Relaxed surfaces of Al2Te2Se (Imm2)

Miller indices refer to the conventional cell with roughly a = 4.2 Å, b = 12.3 Å, c = 6.1 Å. A slab's termination, or an adsorbate's site, needn't be the most stable one. Unless it was free, the lattice is the bulk crystal's, which may come from another functional.

A (110) slab (4 Al, 2 Se and 4 Te atoms), relaxed in r2SCAN+rVV10:
10
Lattice="5.908 0 0 -2.954 6.4419 0 0 0 20.8571" pbc="T T F"
Te 4.338 2.675 6.938
Se 1.286 0.095 8.298
Al 3.246 4.471 8.331
Al -0.192 1.813 8.931
Te 1.192 3.957 9.858
Te 4.146 1.159 10.999
Al 2.762 3.304 11.926
Al 0.292 0.646 12.526
Se -1.668 5.021 12.559
Te 1.384 2.442 13.919

A (110) slab with CO added as an adsorbate (4 Al, 1 C, 1 O, 2 Se and 4 Te atoms), relaxed in r2SCAN+rVV10 with the first 5 atoms held:
12
Lattice="5.908 0 0 -2.954 6.4419 0 0 0 20.8571" pbc="T T F"
Te 4.338 2.675 5.688
Se 1.286 0.095 7.048
Al 3.246 4.471 7.081
Al -0.192 1.813 7.681
Te 1.192 3.957 8.608
Te 4.132 1.162 9.729
Al 2.77 3.285 10.659
Se -1.68 5.032 11.262
Al 0.104 0.598 11.466
Te 1.409 2.429 12.679
C 4.786 0.056 13.08
O 1.311 6.123 14.003

A (110) slab with CO added as an adsorbate (4 Al, 1 C, 1 O, 2 Se and 4 Te atoms), relaxed in r2SCAN+rVV10 with the first 5 atoms held:
12
Lattice="5.908 0 0 -2.954 6.4419 0 0 0 20.8571" pbc="T T F"
Te 4.338 2.675 5.688
Se 1.286 0.095 7.048
Al 3.246 4.471 7.081
Al -0.192 1.813 7.681
Te 1.192 3.957 8.608
Te 4.131 1.159 9.727
Al 2.756 3.276 10.664
Se -1.686 5.026 11.243
Al 0.105 0.573 11.451
Te 1.374 2.415 12.678
O 4.539 0.093 12.976
C 0.653 6.314 13.598
